Relaxed surfaces of YNaB8 (Cmmm)

Miller indices refer to the conventional cell with roughly a = 10.1 Å, b = 10.1 Å, c = 4.1 Å. A slab's termination, or an adsorbate's site, needn't be the most stable one. Unless it was free, the lattice is the bulk crystal's, which may come from another functional.

A (100) slab (48 B, 6 Na and 6 Y atoms), relaxed in r2SCAN with the first 20 atoms held:
60
Lattice="4.0537 0 0 0 10.066 0 0 0 29.3806" pbc="T T F"
B 2.027 5.033 12.634
B 2.027 1.829 13.191
B 2.027 8.237 13.191
B 2.027 3.576 13.537
B 2.027 6.49 13.537
Y 0 0 13.62
B 0.831 2.516 14.255
B 3.222 2.516 14.255
B 0.831 7.549 14.255
B 3.222 7.549 14.255
Y 0 5.033 14.891
B 2.027 1.457 14.973
B 2.027 8.609 14.973
B 2.027 3.204 15.32
B 2.027 6.862 15.32
B 2.027 0 15.877
Na 0 1.82 16.747
B 2.027 4.185 16.747
B 2.027 5.881 16.747
Na 0 8.246 16.747
B 2.027 0 8.069
B 2.027 3.239 8.253
B 2.027 6.827 8.253
B 2.027 1.537 8.484
B 2.027 8.529 8.484
Y 0 5.033 8.652
B 0.816 2.569 9.272
B 3.238 2.569 9.272
B 0.816 7.497 9.272
B 3.238 7.497 9.272
Y 0 0 9.926
B 2.027 3.596 10.019
B 2.027 6.47 10.019
B 2.027 1.852 10.313
B 2.027 8.214 10.313
B 2.027 5.033 10.919
B 2.027 0.845 11.756
Na 0 3.214 11.771
Na 0 6.852 11.771
B 2.027 9.221 11.756
B 2.027 0 17.623
B 2.027 3.215 18.162
B 2.027 6.851 18.162
B 2.027 1.452 18.523
B 2.027 8.614 18.523
Y 0 5.033 18.613
B 0.824 2.502 19.204
B 3.23 2.502 19.204
B 0.824 7.564 19.204
B 3.23 7.564 19.204
Y 0 0 19.843
B 2.027 3.562 19.945
B 2.027 6.504 19.945
B 2.027 1.888 20.32
B 2.027 8.178 20.32
B 2.027 5.033 20.551
B 2.027 0.746 21.47
B 2.027 9.32 21.47
Na 0 3.034 21.81
Na 0 7.032 21.81

A (100) slab (48 B, 6 Na and 6 Y atoms), relaxed in r2SCAN:
60
Lattice="4.0537 0 0 0 10.066 0 0 0 30.2508" pbc="T T F"
Na 0 7.994 7.674
B 2.027 5.038 8.516
B 2.027 10.06 8.883
B 2.027 3.448 9.112
B 2.027 6.603 9.131
B 2.027 1.565 9.309
B 2.027 8.507 9.358
Y 0 5.018 9.994
B 0.826 2.564 10.128
B 3.227 2.564 10.128
B 0.824 7.488 10.199
B 3.229 7.488 10.199
Y 0 0.013 10.703
B 2.027 3.571 10.919
B 2.027 6.465 10.93
B 2.027 1.821 11.149
B 2.027 8.251 11.176
B 2.027 5.017 11.863
B 2.027 0.861 12.59
B 2.027 9.219 12.598
Na 0 3.13 12.67
Na 0 6.908 12.692
B 2.027 5.032 13.558
B 2.027 1.844 14.042
B 2.027 8.225 14.044
B 2.027 3.58 14.434
B 2.027 6.486 14.432
Y 0 0.003 14.481
B 0.831 2.516 15.125
B 3.223 2.516 15.125
B 0.831 7.549 15.125
B 3.223 7.549 15.125
B 2.027 1.453 15.816
Y 0 5.03 15.77
B 2.027 8.613 15.819
B 2.027 3.189 16.208
B 2.027 6.874 16.207
B 2.027 0.001 16.693
Na 0 1.903 17.581
Na 0 8.191 17.559
B 2.027 4.172 17.661
B 2.027 5.88 17.652
B 2.027 0.016 18.388
B 2.027 3.212 19.101
B 2.027 6.848 19.074
B 2.027 1.462 19.331
B 2.027 8.634 19.321
Y 0 5.02 19.548
B 0.826 2.469 20.123
B 3.227 2.469 20.123
B 0.824 7.611 20.052
B 3.229 7.611 20.052
Y 0 0.015 20.257
B 2.027 3.468 20.942
B 2.027 6.592 20.893
B 2.027 1.585 21.139
B 2.027 8.496 21.12
B 2.027 5.039 21.367
B 2.027 10.061 21.735
Na 0 7.105 22.577

A (201) slab (64 B, 8 Na and 8 Y atoms), relaxed in r2SCAN:
80
Lattice="8.1609 0 0 1.953 7.9237 0 0 0 27.879" pbc="T T F"
Na 2.987 6.347 7.601
B 8.903 5.126 8.265
B 7.096 7.405 8.253
B 4.352 1.005 8.57
B 8.598 3.613 8.647
B 2.008 4.006 8.561
B 8.585 6.751 8.583
B 5.547 7.481 8.596
Y 6.28 4.887 9.007
B 4.581 2.502 9.176
B 3.538 3.863 9.161
Y 1.922 1.541 9.644
B 7.714 2.792 9.804
B 4.579 6.834 9.814
B 9.621 7.536 9.767
B 6.042 2.388 10.108
B 3.788 5.297 10.112
B 7.323 1.179 10.322
B 2.906 6.835 10.327
Na 9.196 4.905 10.899
Na 6.966 7.755 10.889
B 6.908 3.537 11.23
B 5.101 5.865 11.223
B 8.192 2.34 11.446
B 4.238 7.404 11.442
B 6.533 1.9 11.713
B 3.418 5.891 11.711
B 6.557 5.136 11.793
Y 4.206 3.29 11.934
B 2.563 0.932 12.356
B 1.513 2.267 12.357
Y 10.024 7.856 12.75
B 7.607 5.959 12.913
B 5.708 1.264 13.011
B 2.597 5.238 13.01
B 4.034 0.844 13.267
B 1.783 3.715 13.268
B 9.071 5.257 13.496
B 7.273 7.547 13.496
Na 7.211 3.334 13.939
Na 4.963 6.203 13.94
B 4.9 1.99 14.383
B 3.102 4.28 14.383
B 6.187 0.769 14.612
B 2.23 5.822 14.611
B 4.513 0.349 14.868
B 1.415 4.299 14.869
B 4.566 3.578 14.966
Y 2.149 1.681 15.129
B 7.657 0.681 15.523
B 2.499 7.27 15.522
Y 7.967 6.247 15.945
B 5.616 4.402 16.086
B 8.755 3.646 16.168
B 5.64 7.637 16.166
B 7.936 2.133 16.437
B 3.981 7.198 16.433
B 5.265 6 16.649
B 7.072 3.672 16.656
Na 5.208 1.782 16.99
Na 2.978 4.632 16.98
B 2.898 0.435 17.557
B 1.107 2.702 17.552
B 8.385 4.24 17.767
B 6.131 7.15 17.771
B 2.553 2.001 18.112
B 7.594 2.703 18.065
B 4.459 6.745 18.075
Y 0.137 0.073 18.235
B 8.635 5.675 18.718
B 7.593 7.035 18.703
Y 5.893 4.65 18.872
B 3.576 5.925 19.232
B 5.868 0.609 19.309
B 6.627 2.056 19.283
B 3.588 2.786 19.296
B 2.005 5.531 19.318
B 5.077 2.132 19.626
B 3.27 4.411 19.614
Na 1.025 3.19 20.278

A (311) slab (80 B, 10 Na and 10 Y atoms), relaxed in r2SCAN:
100
Lattice="8.1609 0 0 -3.9666 10.0082 0 0 0 27.1947" pbc="T T F"
B 6.029 3.243 7.634
B 6.782 1.74 7.849
Na 3.254 4.022 7.886
B 5.082 1.951 8.216
B 2.125 6.474 8.196
B 0.592 6.932 8.254
B 3.857 0.984 8.366
B 0.941 5.348 8.353
Y 2.006 9.223 8.576
B 3.63 6.894 8.697
B 4.768 7.949 8.7
B -0.837 3.081 8.813
Y -1.704 5.724 8.781
Na 0.96 1.144 8.907
B -0.742 9.714 9.043
B -0.304 8.008 9.108
B 0.564 3.95 9.191
B -1.974 8.531 9.232
B 5.658 3.234 9.384
B 6.398 1.732 9.617
B 3.944 5.828 10.109
B 4.781 4.312 10.328
B 1.625 3.563 10.517
B 0.159 9.035 10.483
B -1.511 9.498 10.632
B -1.136 7.799 10.659
B 3.073 4.423 10.792
Na 1.161 6.382 10.76
B 6.651 0.623 10.912
Y 3.966 1.783 11.02
Y 4.304 8.358 11.35
B 1.617 9.393 11.322
B 5.256 5.646 11.355
B 1.633 0.532 11.618
B 1.257 2.247 11.551
Na -1.046 3.666 11.562
B -0.039 1.032 11.724
B -1.455 6.491 11.691
B 3.559 5.782 11.804
B 4.379 4.258 12.04
B 1.884 8.307 12.637
B 2.722 6.789 12.85
B 2.108 1.512 12.986
B -0.413 6.052 12.997
B 0.439 2.009 13.086
B 0.824 0.301 13.156
Na -0.834 8.888 13.164
B 1.041 6.909 13.33
B 4.64 3.152 13.376
Y 1.982 4.22 13.428
Y 6.24 0.817 13.767
B 3.582 1.885 13.818
B 3.214 8.135 13.865
B -0.763 4.735 14.039
Na 5.089 6.157 14.031
B -0.379 3.028 14.109
B 6.114 3.524 14.209
B -3.493 8.993 14.197
B 1.533 8.255 14.344
B 2.371 6.738 14.558
B 3.843 0.778 15.155
B 0.696 9.263 15.39
B 0.1 4.005 15.471
B -2.451 8.554 15.504
Na 1.106 1.371 15.632
B 6.964 2.79 15.644
B -1.572 4.504 15.577
Y -0.049 6.687 15.845
B -1.001 9.399 15.84
B 2.638 5.651 15.872
Y 4.255 3.253 16.175
B 1.571 4.413 16.283
B 5.149 0.613 16.403
Na 3.094 8.663 16.434
B -2.77 7.246 16.536
B 5.766 5.547 16.563
B 6.597 1.474 16.678
B 4.096 6.009 16.712
B 3.441 0.725 16.867
B 0.311 9.216 17.086
B 1.823 3.304 17.577
B 2.563 1.802 17.81
B 7.658 1.086 18.004
B -1.932 6.513 17.963
B 4.559 7.037 18.086
B 4.997 5.331 18.152
Na -0.899 3.893 18.287
B 0.898 1.955 18.381
Y -2.202 9.321 18.414
B -0.513 7.096 18.495
B 0.625 8.151 18.498
Y 2.249 5.822 18.619
B 4.365 4.053 18.828
B 3.314 9.696 18.842
B 3.663 8.113 18.941
B 3.139 3.086 18.979
B 2.13 8.571 18.998
Na 4.967 1.015 19.309
B 1.44 3.297 19.346
B 2.192 1.794 19.561

A (110) slab (32 B, 4 Na and 4 Y atoms), relaxed in r2SCAN with the first 16 atoms held:
40
Lattice="4.0537 0 0 0 7.0829 0 0 0 28.5232" pbc="T T F"
B 2.027 0.612 11.892
B 2.027 2.283 12.275
B 0.831 3.541 12.51
B 3.222 3.541 12.51
B 2.027 4.8 12.746
B 2.027 6.471 13.129
Na 0 1.293 13.791
B 2.027 3.281 13.75
Y 0 4.883 14.733
B 2.027 6.87 14.796
B 2.027 2.974 15.455
B 2.027 1.272 15.779
B 0.831 0.035 16.052
B 3.222 0.035 16.052
B 2.027 5.88 16.325
B 2.027 4.179 16.648
B 2.027 6.631 7.731
Y 0 4.939 7.756
B 2.027 1.121 8.591
B 2.027 2.772 8.664
B 0.827 6.989 8.97
B 3.227 6.989 8.97
B 2.027 5.768 9.308
B 2.027 4.095 9.567
B 2.027 0.174 10.232
Y 0 2.098 10.332
B 2.027 3.78 11.287
Na 0 5.792 11.273
B 2.027 0.264 17.3
Y 0 2.262 17.373
Na 0 5.763 18.216
B 2.027 3.875 18.374
B 2.027 0.782 18.964
B 2.027 2.397 19.359
B 0.807 3.635 19.584
B 3.246 3.635 19.584
B 2.027 6.487 19.662
B 2.027 4.876 19.839
B 2.027 3.437 20.737
Na 0 1.364 20.935

A (221) slab (64 B, 8 Na and 8 Y atoms), relaxed in r2SCAN:
80
Lattice="7.0829 0 0 0.0699 10.7654 0 0 0 25.6132" pbc="T T F"
Na 1.485 5.603 7.687
B 1.341 8.544 7.704
B 2.394 3.092 7.76
Y 2.195 0.204 8.037
B 1.022 2.524 8.136
B 2.723 8.041 8.222
B 3.649 3.93 8.298
B 0.158 9.389 8.29
B 3.762 2.355 8.567
B 0.088 7.772 8.611
B 0.225 1.609 9.192
B 3.776 5.28 9.232
B 3.46 6.976 9.188
B 7.078 10.686 9.286
Na 5.917 3.852 9.588
B 4.136 1.154 9.665
B 6.649 6.632 9.662
B 5.824 0.994 9.921
B 4.956 6.361 9.913
Y 5.013 9.156 9.908
B 1.212 0.6 10.347
B 2.442 5.998 10.267
B 2.923 0.346 10.572
Y 2.244 3.269 10.576
B 0.775 5.758 10.586
Na 1.393 8.595 10.642
B 7.073 1.691 10.942
B 3.689 7.054 10.925
B 3.953 5.346 11.023
B 6.891 10.731 11.067
B 0.301 4.679 11.855
B 3.338 10.042 11.871
B 0.022 2.941 12.03
B 3.628 8.315 12.03
B 6.529 9.643 12.334
B 4.189 4.25 12.353
Na 5.901 6.877 12.432
Y 4.868 1.486 12.491
B 5.885 4.05 12.586
B 4.863 9.413 12.629
B 1.268 3.662 13.027
B 2.359 9.065 12.985
Y 2.284 6.227 13.122
Na 1.252 0.835 13.181
B 2.963 3.462 13.26
B 0.693 8.835 13.279
B 0.048 4.772 13.584
B 3.595 10.163 13.583
B 3.885 8.436 13.742
B 6.852 3.034 13.758
B 0.332 7.747 14.546
B 3.2 2.367 14.59
B 3.464 0.658 14.688
B 0.08 6.022 14.671
B 6.378 1.954 15.027
Y 4.909 4.443 15.037
B 4.23 7.366 15.042
Na 5.829 9.883 14.971
B 4.711 1.714 15.346
B 5.941 7.113 15.266
B 2.197 1.352 15.7
B 1.328 6.719 15.692
Y 2.209 9.322 15.705
B 3.017 6.558 15.948
B 0.504 1.081 15.951
Na 1.236 3.861 16.025
B 0.144 7.792 16.327
B 3.692 0.736 16.425
B 3.377 2.432 16.382
B 6.928 6.104 16.421
B 3.391 5.358 17.046
B 7.135 10.706 17.002
B 3.503 3.783 17.315
B 7.064 9.089 17.323
B 4.499 10.437 17.392
B 6.131 5.189 17.477
Y 4.958 7.509 17.577
Na 5.668 2.109 17.926
B 4.758 4.62 17.853
B 5.881 9.934 17.909

A (100) slab (96 B, 12 Na and 12 Y atoms), relaxed in r2SCAN:
120
Lattice="8.1075 0 0 0 10.066 0 0 0 30.2508" pbc="T T F"
Na 8.072 2.096 7.584
Na 8.072 7.97 7.584
B 1.951 4.287 7.899
B 1.951 5.778 7.899
B 1.948 0 8.968
B 6.179 0 8.956
B 2.006 3.141 9.035
B 2.006 6.925 9.035
B 6.122 3.221 9.087
B 6.122 6.845 9.087
Y 4.152 5.033 9.317
B 2.022 1.495 9.431
B 6.088 1.526 9.397
B 6.088 8.54 9.397
B 2.022 8.571 9.431
Y 7.998 5.033 9.47
B 3.239 2.566 10.136
B 4.884 2.563 10.137
B 3.239 7.5 10.136
B 4.884 7.503 10.137
B 0.824 2.558 10.203
B 7.286 2.551 10.209
B 0.824 7.508 10.203
B 7.286 7.515 10.209
Y 4.052 0 10.763
B 2.039 3.599 10.844
B 2.039 6.467 10.844
Y 0.026 0 10.877
B 6.076 3.587 10.883
B 6.076 6.479 10.883
B 2.05 1.824 11.205
B 6.061 1.831 11.224
B 2.05 8.242 11.205
B 6.061 8.235 11.224
B 2.044 5.033 11.747
B 6.067 5.033 11.792
B 6.055 0.845 12.644
B 2.055 0.855 12.629
Na 4.058 3.218 12.63
Na 4.058 6.847 12.63
B 2.055 9.211 12.629
B 6.055 9.221 12.644
Na 0.004 3.229 12.651
Na 0.004 6.837 12.651
B 2.038 5.033 13.494
B 6.073 5.033 13.522
B 2.04 1.833 14.056
B 6.077 1.83 14.065
B 2.04 8.233 14.056
B 6.077 8.236 14.065
B 2.033 3.577 14.4
B 6.082 3.576 14.42
B 2.033 6.489 14.4
B 6.082 6.49 14.42
Y 0.006 0 14.53
Y 4.055 0 14.513
B 0.834 2.517 15.116
B 3.228 2.52 15.13
B 4.888 2.516 15.135
B 7.282 2.513 15.121
B 0.834 7.549 15.116
B 3.228 7.546 15.13
B 4.888 7.55 15.135
B 7.282 7.553 15.121
Y 0.001 5.033 15.737
Y 4.06 5.033 15.721
B 2.028 1.457 15.831
B 2.028 8.609 15.831
B 6.087 1.456 15.85
B 6.087 8.61 15.85
B 2.023 3.203 16.185
B 6.093 3.2 16.195
B 2.023 6.863 16.185
B 6.093 6.865 16.195
B 2.02 0 16.729
B 6.092 0 16.757
Na 0.004 1.815 17.62
Na 4.057 1.804 17.6
B 2.001 4.188 17.607
B 6.109 4.178 17.622
B 2.001 5.878 17.607
B 6.109 5.888 17.622
Na 0.004 8.251 17.62
Na 4.057 8.262 17.6
B 2.013 0 18.459
B 6.098 0 18.503
B 2.007 3.202 19.027
B 6.104 3.209 19.046
B 2.007 6.864 19.027
B 6.104 6.857 19.046
B 2.022 1.446 19.367
B 6.092 1.434 19.407
Y 4.08 5.033 19.374
B 2.022 8.62 19.367
B 6.092 8.632 19.407
Y 8.106 5.033 19.488
B 3.232 2.482 20.042
B 4.878 2.475 20.048
B 3.232 7.584 20.042
B 4.878 7.591 20.048
B 0.831 2.47 20.114
B 7.293 2.467 20.115
B 0.831 7.596 20.114
B 7.293 7.599 20.115
Y 3.944 0 20.781
B 6.076 3.538 20.82
B 6.076 6.528 20.82
Y 0.098 0 20.934
B 2.034 3.507 20.854
B 2.034 6.559 20.854
B 2.068 1.812 21.164
B 6.06 1.892 21.216
B 6.06 8.174 21.216
B 2.068 8.254 21.164
B 2.125 5.033 21.295
B 6.001 5.033 21.283
B 6.005 0.745 22.351
B 6.005 9.32 22.351
Na 4.018 2.937 22.666
Na 4.018 7.129 22.666
